Relaxed structures: Pm-3m SrTiO3(110) on Pnma CaSnO3(001)

2 cells of SrTiO3(110) on 1 of CaSnO3(001), with [1-10] along [100]; the film is strained by +3.0% and +1.0% in the plane and −1.1% along its normal. The learned potential PET-MAD placed the film on the substrate, for up to three pairs of terminations. DFT then relaxed up to 6 Å on each side of the interface, with the rest of the substrate held and the rest of the film rigid, and the same atoms of each slab alone.

The interface (14 Ca, 84 O, 14 Sn, 14 Sr and 14 Ti atoms), relaxed in r2SCAN+rVV10:
140
Lattice="5.6828 0 0 0 7.8854 0 0 0 51.2" pbc="T T F"
O 1.856 0.077 6.813
O 1.857 3.865 6.813
O 5.346 5.914 7.027
Ca 2.968 5.916 7.293
Ca 2.935 1.973 7.562
O 5.314 1.972 7.823
Sn 0.146 4.022 7.757
Sn 0.145 7.806 7.755
O 3.999 4.301 8.741
O 4.001 7.527 8.74
O 1.009 4.285 9.552
O 1.01 7.541 9.551
O 2.567 1.97 9.834
Sn 2.828 3.944 10.426
Ca 5.336 5.914 10.44
Sn 2.829 7.883 10.426
Ca 0.265 1.972 10.522
O 3.052 5.915 11
O 4.504 0.44 11.553
O 4.503 3.503 11.553
O 1.7 0.425 12.121
O 1.7 3.517 12.121
O 0.218 5.914 12.638
Ca 3.147 1.971 13.13
Sn 0 0 13.207
Sn 0 3.943 13.207
Ca 2.535 5.914 13.285
O 5.465 1.971 13.777
O 3.982 4.368 14.294
O 3.982 7.46 14.294
O 1.141 4.368 14.876
O 1.141 7.46 14.876
O 2.624 1.971 15.393
Ca 5.377 5.914 15.885
Sn 2.841 0 15.962
Ca 0.306 1.971 16.04
Sn 2.841 3.943 15.962
O 3.059 5.914 16.532
O 4.542 0.425 17.049
O 4.542 3.517 17.049
O 1.7 0.425 17.631
O 1.7 3.517 17.631
O 0.218 5.914 18.148
Ca 3.147 1.971 18.64
Sn 0 0 18.717
Sn 0 3.943 18.717
Ca 2.535 5.914 18.795
O 5.465 1.971 19.287
O 3.982 4.368 19.804
O 3.982 7.46 19.804
O 1.141 4.377 20.383
O 1.14 7.45 20.382
O 2.628 1.972 20.883
Ca 5.372 5.913 21.395
Sn 2.839 0.001 21.463
Ca 0.308 1.974 21.54
Sn 2.842 3.942 21.465
O 3.053 5.916 22.068
O 4.549 0.399 22.532
O 4.561 3.561 22.527
O 1.707 0.449 23.109
O 1.72 3.496 23.117
O 0.223 5.92 23.706
Sn 0.007 0.015 24.178
Sn 0.014 3.936 24.178
Ca 3.086 1.95 24.273
Ca 2.604 5.906 24.373
O 5.462 1.979 24.681
O 4.038 4.269 25.407
O 4.02 7.599 25.392
O 1.293 4.24 25.764
O 1.275 7.632 25.775
O 2.823 2.025 26.698
Ti 2.827 3.902 26.914
Ti 2.815 7.777 26.947
Sr 5.561 5.894 27.037
Sr 0.1 1.951 27.09
O 2.865 5.949 27.221
O 4.349 0.135 28.229
O 4.334 3.85 28.232
O 1.504 0.155 28.415
O 1.491 3.832 28.407
O 0.001 5.944 29.614
Sr 2.89 1.953 29.689
Ti 0.018 3.884 29.692
Sr 2.815 5.883 29.738
Ti 0.012 7.86 29.692
O 5.657 1.995 29.804
O 4.215 3.988 31.017
O 4.219 7.866 31.015
O 1.371 3.992 31.096
O 1.374 7.865 31.096
Ti 2.836 0.004 32.419
O 2.836 1.975 32.419
Sr 5.677 1.975 32.419
Ti 2.836 3.947 32.419
O 2.836 5.918 32.419
Sr 5.677 5.918 32.419
O 1.415 0.004 33.784
O 4.256 0.004 33.784
O 1.415 3.947 33.784
O 4.256 3.947 33.784
Ti 5.677 0.004 35.149
Sr 2.836 1.975 35.149
O 5.677 1.975 35.149
Ti 5.677 3.947 35.149
Sr 2.836 5.918 35.149
O 5.677 5.918 35.149
O 1.415 0.004 36.514
O 4.256 0.004 36.514
O 1.415 3.947 36.514
O 4.256 3.947 36.514
Ti 2.836 0.004 37.879
O 2.836 1.975 37.879
Sr 5.677 1.975 37.879
Ti 2.836 3.947 37.879
O 2.836 5.918 37.879
Sr 5.677 5.918 37.879
O 1.415 0.004 39.243
O 4.256 0.004 39.243
O 1.415 3.947 39.243
O 4.256 3.947 39.243
Ti 5.603 0.001 40.615
O 0.015 1.977 40.608
Sr 2.782 1.973 40.582
Ti 5.603 3.944 40.615
O 0.015 5.92 40.608
Sr 2.782 5.916 40.582
O 1.602 0.003 41.821
O 1.602 3.946 41.821
O 4.479 0.005 42.107
O 4.479 3.948 42.107
Sr 5.567 1.976 43.324
Sr 5.567 5.919 43.324
Ti 2.522 0.006 43.366
Ti 2.522 3.949 43.366
O 2.981 1.976 43.452
O 2.981 5.919 43.452
O 1.122 0.003 44.391
O 1.122 3.945 44.391

The strained slab of Pm-3m SrTiO3(110) alone (42 O, 14 Sr and 14 Ti atoms), relaxed in r2SCAN+rVV10:
70
Lattice="5.6828 0 0 0 7.8854 0 0 0 32" pbc="T T F"
O 1.209 0.006 6.777
O 1.21 3.949 6.777
O 3.035 1.977 7.742
O 3.036 5.92 7.742
Ti 2.602 0.006 7.815
Sr 5.648 1.977 7.807
Ti 2.602 3.949 7.815
Sr 5.648 5.92 7.807
O 4.557 0.006 8.998
O 4.557 3.949 8.998
O 1.671 0.005 9.361
O 1.671 3.949 9.361
Ti 5.64 0.007 10.518
O 0.064 1.977 10.529
Ti 5.64 3.95 10.518
O 0.063 5.919 10.529
Sr 2.821 1.978 10.575
Sr 2.821 5.92 10.575
O 4.248 0.006 11.827
O 4.248 3.948 11.827
O 1.42 0.005 11.959
O 1.421 3.948 11.959
Ti 2.837 0.006 13.261
O 2.837 1.977 13.261
Sr 5.678 1.977 13.261
Ti 2.837 3.948 13.261
O 2.837 5.92 13.261
Sr 5.678 5.92 13.261
O 1.416 0.006 14.626
O 4.258 0.006 14.626
O 1.416 3.948 14.626
O 4.258 3.948 14.626
Ti 5.678 0.006 15.991
Sr 2.837 1.977 15.991
O 5.678 1.977 15.991
Ti 5.678 3.948 15.991
Sr 2.837 5.92 15.991
O 5.678 5.92 15.991
O 1.416 0.006 17.356
O 4.258 0.006 17.356
O 1.416 3.948 17.356
O 4.258 3.948 17.356
Ti 2.837 0.006 18.721
O 2.837 1.977 18.721
Sr 5.678 1.977 18.721
Ti 2.837 3.948 18.721
O 2.837 5.92 18.721
Sr 5.678 5.92 18.721
O 1.416 0.006 20.086
O 4.258 0.006 20.086
O 1.416 3.948 20.086
O 4.258 3.948 20.086
Sr 2.783 1.975 21.424
Sr 2.783 5.917 21.424
Ti 5.604 0.003 21.458
O 0.016 1.979 21.451
Ti 5.604 3.946 21.458
O 0.016 5.921 21.451
O 1.603 0.005 22.663
O 1.603 3.948 22.663
O 4.48 0.007 22.95
O 4.48 3.95 22.95
Ti 2.523 0.008 24.209
Sr 5.568 1.978 24.167
Ti 2.523 3.95 24.209
Sr 5.568 5.921 24.167
O 2.982 1.978 24.294
O 2.982 5.921 24.294
O 1.123 0.004 25.234
O 1.123 3.947 25.234
